Relaxed structures from a DFT study of these cases:
- an O vacancy near the interface of amorphous HfO2 on amorphous InGa3Zn2O8
- an O vacancy with added H near the interface of amorphous HfO2 on amorphous InGa3Zn2O8

They can include metastable forms and reference structures, such as a clean host or a free molecule. Learned potentials proposed many of the starting structures, and made any amorphous part.

A periodic cell (Ga30HHf40In10O159Zn20, charge +1), relaxed in r2SCAN:
260
Lattice="11 0 0 0 11 0 0 0 25.96" pbc="T T T"
O 6.322 8.386 0.014
Ga 0.877 4.845 0.212
O 0.632 1.318 0.356
Ga 1.828 9.343 0.554
O 4.518 5.741 0.735
O 4.292 10.989 0.659
O 0.615 7.985 0.778
O 3.474 8.463 0.916
Zn 4.769 1.889 1
O 10.275 5.824 0.952
In 9.72 2.449 1.086
O 7.695 9.963 1.348
Zn 7.279 0.861 1.737
O 1.84 5.5 1.7
O 7.191 5.88 1.714
Zn 7.098 7.978 1.806
In 9.783 9.838 1.846
O 1.022 10.351 1.923
Ga 1.394 1.294 2.115
O 6.222 2.625 2.147
Zn 5.727 4.582 2.103
Ga 4.511 9.778 2.099
O 3.151 2.024 2.173
Ga 0.508 6.773 2.277
O 9.077 7.793 2.328
O 0.576 3.031 2.365
O 9.334 0.879 2.475
Ga 8.901 5.606 2.54
In 3.465 6.777 2.471
O 8.888 3.724 2.558
Zn 2.64 3.838 2.694
O 5.237 8.082 2.862
O 5.767 0.065 2.993
O 1.698 7.866 3.164
O 4.244 4.91 3.372
O 3.336 10.172 3.465
Zn 7.555 2.866 3.643
O 10.591 5.793 3.566
Zn 4.043 1.013 3.708
Ga 1.497 9.676 3.73
Ga 0.169 4.064 3.88
O 1.174 0.768 4.049
O 10.306 9.664 3.998
O 8.168 6.07 4.285
In 10.089 0.82 4.509
In 9.073 7.96 4.49
Ga 6.753 10.665 4.476
O 1.903 4.251 4.554
Ga 5.464 7.892 4.71
O 7.115 8.898 4.681
O 8.024 0.996 4.941
O 3.464 6.905 4.872
O 10.236 2.979 5.037
O 6.597 3.578 5.1
Ga 3.459 5.055 5.148
O 3.693 1.969 5.276
Ga 7.221 5.204 5.56
O 1.627 9.357 5.593
O 5.898 6.451 5.726
O 5.887 0.252 5.987
In 1.903 1.26 6.014
Ga 2.756 8.047 6.109
Zn 5.073 2.902 6.179
O 4.571 8.718 6.318
O 9.743 7.927 6.456
O 10.819 0.361 6.555
Zn 0.01 9.357 6.667
Ga 7.474 1.124 6.778
Ga 10.444 3.419 6.807
O 4.062 4.535 6.816
Ga 4.739 10.399 7.108
O 1.059 2.673 7.315
O 7.974 5.191 7.267
O 10.561 5.173 7.27
O 3.034 0.042 7.405
Zn 5.653 7.275 7.405
O 6.326 2.329 7.582
O 9.109 2.334 7.603
Ga 9.14 6.62 7.602
O 2.018 7.486 7.7
O 8.336 10.789 7.813
Ga 9.96 0.652 8.244
O 7.406 7.67 8.231
Zn 0.941 5.914 8.259
O 5.779 10.404 8.611
In 7.692 3.616 8.706
Ga 4.212 4.706 8.718
O 0.364 9.898 8.664
O 4.533 6.726 8.87
Ga 7.446 9.444 8.853
Ga 2.189 10.383 8.908
Zn 1.785 2.703 9.011
O 3.785 2.898 9.126
Zn 5.482 1.516 9.177
O 10.202 6.921 9.198
O 6.002 4.699 9.432
Ga 2.847 7.438 9.424
O 2.391 5.503 9.572
O 3.442 9.221 9.602
O 1.941 0.817 9.986
Ga 10.699 8.719 9.982
O 9.927 1.078 10.106
O 7.164 2.064 10.111
In 6.356 6.676 10.129
O 8.939 9.37 10.131
O 8.869 4.161 10.473
O 6.425 8.848 10.504
O 1.317 7.887 10.571
Ga 9.571 5.877 10.67
Ga 4.858 9.884 10.705
O 4.844 0.703 10.796
O 1.203 3.195 10.778
Ga 8.283 0.935 11.011
Zn 0.525 0.479 11.205
In 3.346 2.062 11.159
O 8.176 6.886 11.174
Ga 1.935 4.888 11.384
O 0.021 5.341 11.648
Zn 7.118 3.44 11.703
O 3.608 4.062 11.718
Ga 7.964 8.799 11.693
In 10.293 3.124 11.892
O 5.194 6.533 11.874
O 0.072 9.652 11.856
Ga 5.246 4.752 12.232
O 7.722 10.673 12.223
O 4.508 9.31 12.42
O 8.275 2.099 12.539
Ga 1.119 8.09 12.459
O 2.097 6.387 12.765
O 2.882 1.04 12.911
O 0.047 1.367 12.904
Zn 5.717 7.941 13.133
O 1.41 3.803 13.397
O 10.601 7.436 13.389
O 7.605 8.25 13.402
Zn 10.312 10.425 13.452
Zn 3.438 10.287 13.573
O 9.704 4.168 13.661
H 3.312 4.58 13.83
Hf 0.226 5.516 13.802
O 2.12 8.667 14.026
Hf 7.412 0.789 14.073
Hf 1.69 2.022 14.132
O 4.119 5.063 14.129
Zn 9 7.558 14.534
Hf 3.146 6.994 14.609
O 8.854 10.656 14.758
O 5.692 1.862 14.854
O 4.998 7.703 14.936
O 6.918 4.641 15.043
O 0.331 10.574 15.088
O 6.132 10.425 15.218
O 8.522 2.101 15.307
Hf 5.17 3.703 15.347
O 1.649 5.765 15.289
O 3.057 10.815 15.417
O 3.138 2.876 15.504
Hf 8.753 4.136 15.497
O 9.993 5.867 15.514
O 0.654 1.937 15.862
Hf 9.958 0.831 16.104
O 8.028 7.77 16.205
Hf 1.525 9.434 16.169
Hf 4.739 0.493 16.304
Hf 6.223 8.674 16.357
O 2.746 7.736 16.532
O 10.946 8.052 16.74
O 10.973 4.031 16.987
Hf 0.561 6.091 16.987
Hf 1.858 2.975 17.214
O 5.351 4.035 17.245
O 8.335 4.405 17.478
O 4.781 9.746 17.472
O 5.488 7.19 17.631
O 10.03 10.393 17.556
O 6.042 1.179 17.707
Hf 9.127 8.502 17.819
O 3.518 1.791 17.883
O 9.52 1.854 17.877
O 2.13 10.101 17.901
O 2.145 4.871 17.963
O 7.383 9.611 17.963
Hf 6.798 5.64 18.067
Hf 3.64 8.089 18.413
O 1.048 1.75 18.651
Hf 9.998 3.68 18.788
O 10.697 5.796 18.84
O 8.169 6.894 18.8
Hf 5.268 2.764 18.908
O 1.678 7.571 19.031
Hf 6.578 0.002 19.344
Hf 10.174 0.496 19.265
Hf 2.698 0.478 19.359
O 6.08 4.715 19.607
O 10.121 8.409 19.595
O 3.829 6.416 19.654
O 6.975 2.098 19.866
Hf 1.783 5.663 19.886
O 4.686 0.926 20.013
O 3.457 9.439 20.021
O 8.747 4.542 20.103
O 0.684 3.948 20.235
O 0.825 10.748 20.203
O 8.473 10.814 20.159
O 9.853 2.142 20.472
O 4.15 3.418 20.47
Hf 9.466 6.463 20.461
Hf 0.912 8.756 20.565
O 6.231 9.777 20.987
O 2.368 1.617 21.146
Hf 4.705 5.31 21.245
Hf 7.654 3.301 21.347
O 0.402 6.765 21.279
O 8.124 7.678 21.386
Hf 0.574 2.38 21.511
O 2.633 5.565 21.733
Hf 4.418 9.048 21.861
Hf 8.183 9.622 21.873
O 5.323 7.179 22.006
O 10.324 9.473 21.977
Hf 4.204 2.012 22.06
O 6.615 4.888 22.073
O 2.33 8.416 22.097
O 9.119 5.578 22.387
O 6.227 2.155 22.515
O 4.226 10.957 22.522
O 4.223 3.981 22.938
O 8.695 2.812 23.002
Hf 7.255 6.656 22.957
O 0.477 3.517 23.122
Hf 1.654 6.751 23.086
O 0.444 0.96 23.215
O 7.264 8.694 23.535
O 8.727 10.76 23.532
Hf 10.729 10.172 23.791
Hf 9.638 4.406 23.934
O 3.177 1.705 24.031
O 0.351 8.195 23.962
O 4.303 8.916 24.013
Hf 7.101 2.191 24.427
O 3.136 6.367 24.393
O 0.336 5.787 24.52
O 5.826 5.973 24.49
Hf 3.932 10.847 24.564
O 6.075 0.296 24.673
Hf 1.268 2.193 24.657
O 8.56 6.448 24.673
Hf 4.15 4.49 24.835
O 1.915 10.27 24.939
O 8.049 3.882 25.156
Hf 7.522 9.977 25.181
O 5.422 2.994 25.412
Hf 10.219 7.358 25.405
Hf 4.665 7.464 25.373
O 10.693 3.49 25.531
O 2.34 3.824 25.489
O 9.639 9.402 25.546
Zn 7.221 5.472 25.826
O 8.2 1.233 25.892

A periodic cell (Ga30HHf40In10O159Zn20, charge +1), relaxed in r2SCAN:
260
Lattice="11 0 0 0 11 0 0 0 25.96" pbc="T T T"
O 6.306 8.394 0.006
Ga 0.874 4.842 0.205
O 0.624 1.319 0.364
Ga 1.82 9.35 0.555
O 4.516 5.741 0.74
O 4.289 10.989 0.66
O 0.567 8.027 0.81
O 3.461 8.461 0.916
Zn 4.769 1.889 0.99
O 10.279 5.829 0.952
In 9.72 2.446 1.083
O 7.7 9.962 1.333
Zn 7.281 0.856 1.727
O 1.836 5.507 1.693
O 7.183 5.873 1.713
Zn 7.089 7.975 1.788
In 9.787 9.825 1.832
O 1.032 10.362 1.934
Ga 1.395 1.298 2.115
O 6.219 2.625 2.146
Zn 5.713 4.58 2.086
Ga 4.505 9.778 2.097
O 3.152 2.026 2.17
Ga 0.509 6.777 2.278
O 9.051 7.787 2.335
O 0.58 3.037 2.365
O 9.334 0.872 2.47
Ga 8.896 5.616 2.535
In 3.466 6.772 2.464
O 8.894 3.729 2.558
Zn 2.632 3.839 2.691
O 5.234 8.082 2.858
O 5.77 0.064 2.989
O 1.704 7.866 3.17
O 4.238 4.899 3.374
O 3.343 10.177 3.478
Zn 7.546 2.882 3.632
O 10.587 5.801 3.567
Zn 4.054 1.023 3.7
Ga 1.504 9.68 3.728
Ga 0.154 4.068 3.873
O 10.297 9.66 3.996
O 1.17 0.775 4.055
O 8.166 6.064 4.292
In 10.079 0.814 4.5
In 9.054 7.963 4.488
Ga 6.741 10.662 4.478
O 1.888 4.247 4.559
Ga 5.453 7.887 4.707
O 7.098 8.897 4.697
O 8.014 0.99 4.94
O 3.468 6.897 4.862
O 10.224 2.975 5.028
O 6.61 3.572 5.116
Ga 3.449 5.046 5.147
O 3.7 2.001 5.257
Ga 7.215 5.207 5.567
O 1.614 9.354 5.591
O 5.891 6.452 5.732
O 5.873 0.249 5.993
In 1.903 1.305 5.993
Ga 2.732 8.033 6.084
Zn 5.069 2.923 6.184
O 4.544 8.715 6.322
O 9.724 7.932 6.457
O 10.803 0.37 6.558
Zn 10.99 9.365 6.648
Ga 7.459 1.135 6.766
Ga 10.422 3.411 6.795
O 4.052 4.553 6.831
Ga 4.715 10.4 7.105
O 1.052 2.697 7.304
O 7.966 5.194 7.279
O 10.549 5.166 7.262
O 3.021 0.078 7.384
Zn 5.602 7.279 7.401
O 6.314 2.332 7.586
O 9.089 2.335 7.601
Ga 9.156 6.607 7.594
O 1.992 7.43 7.66
O 8.306 10.791 7.807
Ga 9.934 0.643 8.238
O 7.377 7.665 8.218
Zn 0.942 5.847 8.27
O 5.75 10.38 8.621
In 7.686 3.62 8.71
Ga 4.183 4.708 8.743
O 0.347 9.885 8.651
Ga 7.438 9.438 8.835
O 4.52 6.746 8.913
Ga 2.156 10.412 8.872
Zn 1.751 2.71 9.01
O 3.764 2.895 9.121
Zn 5.456 1.554 9.175
O 10.191 6.909 9.204
O 5.989 4.709 9.434
Ga 2.796 7.446 9.371
O 3.407 9.227 9.525
O 2.388 5.488 9.583
O 1.909 0.827 9.971
Ga 10.705 8.714 9.986
O 9.884 1.061 10.092
O 7.111 2.125 10.139
In 6.397 6.669 10.064
O 8.934 9.343 10.11
O 8.847 4.171 10.499
O 6.41 8.826 10.497
O 1.322 7.877 10.565
Ga 4.844 9.89 10.602
Ga 9.56 5.881 10.681
O 4.82 0.7 10.771
O 1.175 3.197 10.773
Ga 8.245 0.994 11.015
In 3.329 2.06 11.145
Zn 0.488 0.498 11.192
O 8.139 6.869 11.184
Ga 1.921 4.85 11.442
Zn 7.123 3.55 11.715
O 3.627 4.063 11.707
O 0.004 5.37 11.672
Ga 7.962 8.83 11.664
H 4.239 6.871 11.786
O 0.085 9.643 11.842
O 5.159 6.584 11.907
In 10.287 3.148 11.981
O 7.681 10.708 12.197
O 4.406 9.263 12.305
O 8.271 2.152 12.537
Ga 5.175 4.723 12.46
Ga 1.149 8.084 12.466
O 2.182 6.392 12.725
O 2.876 1.033 12.896
O 0.049 1.353 12.911
Zn 5.746 8.246 13.243
O 1.297 3.808 13.318
O 10.615 7.449 13.395
O 7.63 8.271 13.367
Zn 10.342 10.432 13.446
Zn 3.392 10.251 13.54
O 9.639 4.222 13.725
Hf 0.189 5.53 13.832
O 2.158 8.602 14.034
Hf 7.43 0.852 14.081
Hf 1.736 2.083 14.109
O 4.402 5.202 14.187
Zn 9.019 7.596 14.537
Hf 3.201 6.858 14.617
O 8.868 10.679 14.72
O 5.728 1.947 14.839
O 4.944 7.872 14.945
O 0.337 10.506 15.102
O 6.153 10.474 15.198
O 8.562 2.116 15.319
O 1.642 5.7 15.275
Hf 5.166 3.792 15.378
O 3.096 10.783 15.393
O 3.154 2.884 15.48
O 6.985 4.781 15.542
O 10.009 5.903 15.569
Hf 8.867 4.13 15.673
O 0.683 1.916 15.812
Hf 9.988 0.798 16.092
Hf 1.577 9.375 16.126
O 8.027 7.829 16.16
Hf 4.745 0.551 16.27
Hf 6.215 8.72 16.389
O 2.734 7.622 16.551
O 10.979 8.043 16.752
O 10.963 4.013 16.958
Hf 0.624 6.105 17.016
Hf 1.872 2.953 17.195
O 5.168 4.057 17.3
O 4.796 9.795 17.496
O 10.002 10.358 17.536
O 5.495 7.196 17.603
O 6.066 1.196 17.68
O 8.412 4.298 17.652
O 3.524 1.746 17.839
Hf 9.128 8.461 17.802
O 9.571 1.819 17.867
Hf 6.795 5.564 17.914
O 2.157 10.035 17.875
O 2.148 4.83 17.971
O 7.391 9.587 17.981
Hf 3.651 8.067 18.401
O 1.076 1.727 18.619
O 8.185 6.811 18.726
Hf 10.059 3.633 18.834
Hf 5.269 2.752 18.903
O 10.734 5.747 18.855
O 1.686 7.529 19.026
Hf 10.174 0.443 19.248
Hf 2.709 0.439 19.322
Hf 6.566 10.987 19.321
O 6.158 4.675 19.552
O 3.851 6.39 19.628
O 10.121 8.376 19.582
O 6.978 2.063 19.861
Hf 1.798 5.626 19.898
O 4.681 0.912 19.989
O 3.456 9.411 20.018
O 8.467 10.794 20.142
O 8.862 4.488 20.216
O 0.84 10.709 20.169
O 0.748 3.902 20.265
Hf 9.457 6.45 20.45
O 9.905 2.08 20.459
O 4.163 3.418 20.463
Hf 0.92 8.724 20.551
O 6.22 9.777 20.976
O 2.382 1.572 21.127
Hf 4.73 5.313 21.212
Hf 7.62 3.297 21.318
O 0.405 6.737 21.278
O 8.094 7.672 21.347
Hf 0.594 2.329 21.518
O 2.666 5.58 21.734
Hf 8.173 9.614 21.848
Hf 4.419 9.044 21.855
O 5.315 7.179 21.999
O 10.321 9.455 21.96
Hf 4.199 2.004 22.053
O 6.621 4.899 22.052
O 2.323 8.414 22.095
O 9.124 5.654 22.44
O 6.216 2.148 22.516
O 4.235 10.954 22.523
O 4.227 3.976 22.926
O 8.691 2.818 22.964
Hf 7.256 6.669 22.959
O 0.479 3.493 23.123
Hf 1.654 6.749 23.081
O 0.453 0.942 23.22
O 7.243 8.701 23.513
O 8.722 10.754 23.514
Hf 10.719 10.157 23.775
Hf 9.651 4.387 23.901
O 3.175 1.704 24.025
O 0.363 8.194 23.968
O 4.291 8.911 24.012
Hf 7.101 2.196 24.414
O 3.123 6.359 24.403
O 0.332 5.782 24.515
O 5.812 5.969 24.484
Hf 3.933 10.844 24.56
O 6.077 0.299 24.678
Hf 1.269 2.186 24.663
O 8.522 6.515 24.713
Hf 4.148 4.487 24.815
O 1.917 10.278 24.945
O 8.046 3.9 25.114
Hf 7.52 9.972 25.164
O 5.425 2.998 25.409
Hf 10.216 7.351 25.398
Hf 4.654 7.46 25.369
O 10.686 3.491 25.529
O 2.339 3.818 25.489
O 9.633 9.405 25.528
Zn 7.218 5.475 25.819
O 8.203 1.251 25.886

A periodic cell (Ga30HHf40In10O159Zn20, charge +3), relaxed in HSE06:
260
Lattice="11 0 0 0 11 0 0 0 25.96" pbc="T T T"
O 6.332 8.386 0.01
Ga 0.873 4.845 0.214
O 0.641 1.327 0.343
Ga 1.839 9.339 0.549
O 4.524 5.747 0.722
O 4.299 10.976 0.662
O 0.606 8.001 0.793
O 10.293 5.83 0.94
O 3.48 8.458 0.914
Zn 4.778 1.88 1.004
In 9.742 2.436 1.08
O 7.723 9.95 1.338
Zn 7.301 0.841 1.734
O 1.854 5.5 1.693
O 7.21 5.861 1.715
Zn 7.109 7.964 1.797
In 9.796 9.811 1.838
O 1.039 10.353 1.909
Ga 1.41 1.289 2.095
Zn 5.753 4.563 2.087
Ga 4.523 9.763 2.099
O 3.163 2.014 2.176
O 6.238 2.602 2.157
Ga 0.529 6.765 2.273
O 9.073 7.769 2.341
O 9.371 0.856 2.448
O 0.614 3.031 2.353
O 8.909 3.709 2.54
Ga 8.915 5.588 2.545
In 3.483 6.763 2.453
Zn 2.654 3.832 2.691
O 5.254 8.06 2.853
O 5.782 0.031 2.99
O 1.726 7.847 3.163
O 4.272 4.888 3.359
O 10.608 5.776 3.548
O 3.35 10.149 3.462
Zn 7.582 2.845 3.629
Zn 4.046 0.991 3.694
Ga 1.509 9.666 3.694
Ga 0.205 4.057 3.861
O 1.187 0.747 4.036
O 10.325 9.63 3.972
O 8.2 6.022 4.32
In 10.105 0.78 4.462
In 9.089 7.929 4.48
Ga 6.765 10.621 4.463
O 1.931 4.282 4.568
Ga 5.518 7.824 4.688
O 7.135 8.86 4.682
O 3.535 6.89 4.837
O 8.04 0.948 4.893
O 10.29 2.93 4.987
Ga 3.516 5.042 5.13
O 6.683 3.497 5.162
O 3.693 1.923 5.285
Ga 7.252 5.151 5.59
O 1.661 9.358 5.562
O 5.917 6.39 5.729
O 5.893 0.253 5.965
In 1.91 1.195 5.989
Ga 2.836 8.085 6.009
Zn 5.1 2.84 6.153
O 4.638 8.681 6.322
O 9.78 7.866 6.432
O 10.839 0.284 6.514
Ga 7.467 1.158 6.703
Ga 10.461 3.384 6.743
Zn 0.056 9.287 6.651
O 4.125 4.489 6.814
Ga 4.776 10.37 7.078
O 10.515 5.141 7.181
O 1.05 2.614 7.289
O 7.907 5.174 7.353
Zn 5.718 7.23 7.413
O 3.075 10.997 7.402
O 9.06 2.315 7.452
O 6.319 2.297 7.639
Ga 9.083 6.621 7.593
O 2.158 7.455 7.608
O 8.277 10.756 7.714
Zn 0.984 5.971 7.877
Ga 9.89 0.653 8.064
O 7.437 7.669 8.204
O 0.508 9.653 8.634
O 5.758 10.341 8.636
In 7.775 3.528 8.74
Ga 4.31 4.625 8.69
Ga 7.467 9.421 8.82
Zn 1.877 2.621 8.937
O 4.628 6.591 8.922
Ga 2.226 10.334 8.893
Zn 5.569 1.355 9.166
O 10.192 6.885 9.162
O 3.799 2.941 9.276
O 2.38 5.495 9.337
Ga 2.894 7.403 9.348
O 6.064 4.495 9.723
O 3.431 9.16 9.692
O 10.015 0.949 9.834
O 1.925 0.806 9.909
Ga 10.697 8.617 9.932
O 7.307 1.913 10.136
O 8.933 9.333 10.112
O 9.195 4.035 10.222
In 6.302 6.557 10.292
O 6.415 8.772 10.512
Ga 9.507 5.8 10.557
O 1.326 7.657 10.634
Ga 4.899 9.88 10.721
O 4.799 0.723 10.799
O 1.408 3.261 10.781
Ga 1.635 5.111 10.955
Zn 0.502 0.379 11.129
Ga 8.565 0.914 11.056
O 8.155 6.8 11.147
In 3.227 1.991 11.252
Zn 6.184 3.057 11.34
O 10.939 5.343 11.642
Ga 7.952 8.799 11.652
In 10.464 3.168 11.828
O 10.99 9.563 11.813
O 5.169 6.487 12.023
O 4.479 3.422 12.23
O 10.048 1.218 12.316
O 7.783 10.731 12.261
Ga 1.012 8.103 12.434
O 2.348 5.736 12.528
O 4.699 9.487 12.497
Ga 4.121 5.16 12.634
O 2.271 0.757 12.681
O 7.366 2.373 12.779
H 7.961 3.074 13.093
Zn 5.736 7.992 13.217
O 10.715 7.252 13.418
O 7.675 8.225 13.355
Zn 10.059 10.423 13.365
O 0.982 3.285 13.536
O 9.486 4.131 13.533
Zn 3.296 10.193 13.487
Hf 0.212 5.274 13.796
O 2.24 8.455 13.765
Hf 7.239 0.705 14.155
Hf 1.77 1.661 14.436
O 4.175 5.296 14.482
Zn 8.997 7.441 14.523
O 8.78 10.604 14.85
O 0.374 10.758 14.844
O 5.544 1.8 14.942
Hf 3.164 7.054 14.873
O 6.86 4.55 14.96
O 4.974 7.888 15.006
O 1.575 5.771 15.239
O 8.457 2.06 15.264
Hf 5.084 3.721 15.332
O 6.065 10.431 15.294
O 2.953 10.921 15.314
O 9.947 5.749 15.436
Hf 8.649 4.088 15.472
O 3.054 2.779 15.555
Hf 9.874 0.835 16.099
O 0.627 1.842 16.065
O 7.993 7.73 16.212
Hf 4.652 0.509 16.387
Hf 6.221 8.711 16.44
Hf 1.239 9.561 16.354
O 2.606 7.917 16.585
O 10.863 7.996 16.68
Hf 0.463 6.009 16.948
O 10.925 3.985 17.002
O 5.321 4.055 17.229
Hf 1.819 2.986 17.319
O 8.277 4.401 17.441
O 10.339 10.347 17.45
O 4.768 9.765 17.53
O 6.003 1.199 17.731
O 5.438 7.214 17.65
Hf 9.101 8.474 17.826
O 3.49 1.819 17.943
O 9.441 1.77 17.88
O 2.078 4.94 17.927
O 7.471 9.699 17.941
O 2.143 10.228 17.898
Hf 6.751 5.655 18.054
Hf 3.596 8.146 18.477
O 1.013 1.789 18.743
Hf 9.943 3.647 18.803
O 10.646 5.821 18.815
O 8.14 6.911 18.79
Hf 5.263 2.803 18.926
O 1.644 7.663 19.084
Hf 10.199 0.472 19.266
Hf 6.595 0.071 19.384
Hf 2.716 0.51 19.45
O 6.031 4.758 19.591
O 10.081 8.453 19.59
O 3.768 6.445 19.651
O 6.973 2.139 19.882
Hf 1.727 5.725 19.884
O 4.701 0.969 20.049
O 3.49 9.497 20.034
O 8.702 4.54 20.068
O 0.634 3.988 20.207
O 0.84 10.749 20.224
O 8.496 10.835 20.168
O 9.872 2.127 20.439
O 4.144 3.44 20.483
Hf 9.427 6.455 20.461
Hf 0.846 8.772 20.65
O 6.246 9.817 20.992
O 2.369 1.654 21.177
Hf 4.658 5.333 21.25
O 0.354 6.772 21.285
Hf 7.625 3.349 21.395
O 8.128 7.686 21.395
Hf 0.568 2.413 21.502
O 2.587 5.574 21.717
Hf 4.426 9.075 21.885
Hf 8.181 9.633 21.889
O 5.307 7.202 21.994
O 10.319 9.483 22
Hf 4.209 2.046 22.095
O 6.562 4.916 22.061
O 2.334 8.415 22.085
O 9.054 5.528 22.351
O 6.224 2.193 22.535
O 4.228 10.984 22.536
O 4.199 4.011 22.942
O 8.689 2.818 23.006
Hf 7.232 6.668 22.954
O 0.462 3.532 23.112
Hf 1.659 6.757 23.104
O 0.44 0.977 23.209
O 7.253 8.705 23.527
O 8.733 10.755 23.546
Hf 10.739 10.19 23.819
Hf 9.632 4.418 23.936
O 3.179 1.722 24.046
O 0.367 8.209 23.966
O 4.303 8.935 24.016
Hf 7.103 2.202 24.45
O 3.143 6.381 24.389
O 0.335 5.794 24.509
O 5.829 5.99 24.487
Hf 1.265 2.214 24.648
O 8.581 6.455 24.641
Hf 3.933 10.864 24.576
O 6.083 0.307 24.685
Hf 4.148 4.503 24.848
O 1.918 10.274 24.941
O 8.044 3.899 25.143
Hf 7.527 9.981 25.182
O 5.418 3.009 25.424
Hf 10.232 7.36 25.402
Hf 4.671 7.479 25.372
O 10.688 3.495 25.527
O 2.333 3.842 25.479
O 9.65 9.4 25.544
Zn 7.239 5.499 25.815
O 8.21 1.249 25.898
